Relaxed crystal structures

Nb7B6C3 (Cmmm), relaxed in r2SCAN:
{"group": "Cmmm", "cell": {"a": 3.136, "b": 33.155, "c": 3.246}, "sites": [["Nb", "2a", 0, 0, 0], ["Nb", "4i", 0, 0.1306, 0], ["Nb", "4i", 0, 0.2905, 0], ["Nb", "4j", 0, 0.4323, 0.5], ["B", "4j", 0, 0.1817, 0.5], ["B", "4j", 0, 0.2365, 0.5], ["B", "4j", 0, 0.3477, 0.5], ["C", "2c", 0.5, 0, 0.5], ["C", "4i", 0, 0.066, 0]]}
